Relaxed crystal structures

BaAgSF (P4/nmm), relaxed in HSEsol:
{"group": "P4/nmm", "origin": 2, "cell": {"a": 4.197, "c": 9.225}, "sites": [["Ag", "2a", 0.75, 0.25, 0], ["Ba", "2c", 0.25, 0.25, 0.3331], ["S", "2c", 0.25, 0.25, 0.8252], ["F", "2b", 0.75, 0.25, 0.5]]}
